AgNaZn3O4 (Cm)

This crystal was built from KNaZn3O4 (Cm; itself a constructed crystal) by replacing K by Ag.

Method
We optimised the atoms and lattice with plane-wave r2SCAN in VASP, keeping the symmetry. We then ran the hybrid HSE06 (VASP) on the result. For comparison we relaxed it with PBEsol (VASP) and the machine-learned potential MACE-MPA-0.

Computing times, on virtual CPUs of a shared AMD EPYC server
Method | k-points | One run
r2SCAN (VASP) | 9×9×9 | 4.4 min on 16 CPUs
PBEsol (VASP) | 9×9×9 | 2.9 min on 6 CPUs
HSE06 (VASP) | 5×5×5 | 57 min on 16 CPUs
MACE-MPA-0 | n/a | 1 s on 1 CPU
One run is the wall time to compute the 9-atom cell from scratch, at fixed geometry with those k-points, plus any analysis of its bands, orbitals and charges, which differs between methods.

A machine-learned potential finds that this structure, once disturbed, distorts and gains at least 8 meV per atom. The density of states is a broadened average over interpolated bands, and can be 20% or more from the value at the Fermi level itself.

Structure
The crystal is monoclinic (Cm). Its primitive cell in POSCAR format:
AgNaZn3O4
1.0
-3.3636 0 0
1.6818 6.0819 0.2476
1.6818 -0.0869 -5.639
O Na Ag Zn
4 1 1 3
Direct
0.256 0.8577 0.6543
0.3983 0.554 0.2426
0.639 0.449 0.8291
0.6798 0.0898 0.2699
0.3687 0.2101 0.5273
0.9874 0.9845 0.9903
0.2308 0.6063 0.8553
0.6346 0.8162 0.4531
0.7801 0.3904 0.1699

Stability
At 0 K, MACE-MPA-0 finds it unstable against strain.

Properties
Band gap (eV): r2SCAN gives 0.38, HSE06 gives 1.43, PBEsol gives 0.00
Formation energy (eV/atom): r2SCAN gives −1.301, PBEsol gives −1.138, MACE-MPA-0 gives −1.229
Volume per atom (Å³): r2SCAN gives 12.81, PBEsol gives 12.76, MACE-MPA-0 gives 13.52
Density of states at E_F (states/eV per atom): PBEsol gives 0.06

In r2SCAN the gap is indirect; the valence edge is mainly O p and Ag d; the conduction edge is mainly Zn s, O s and Ag s.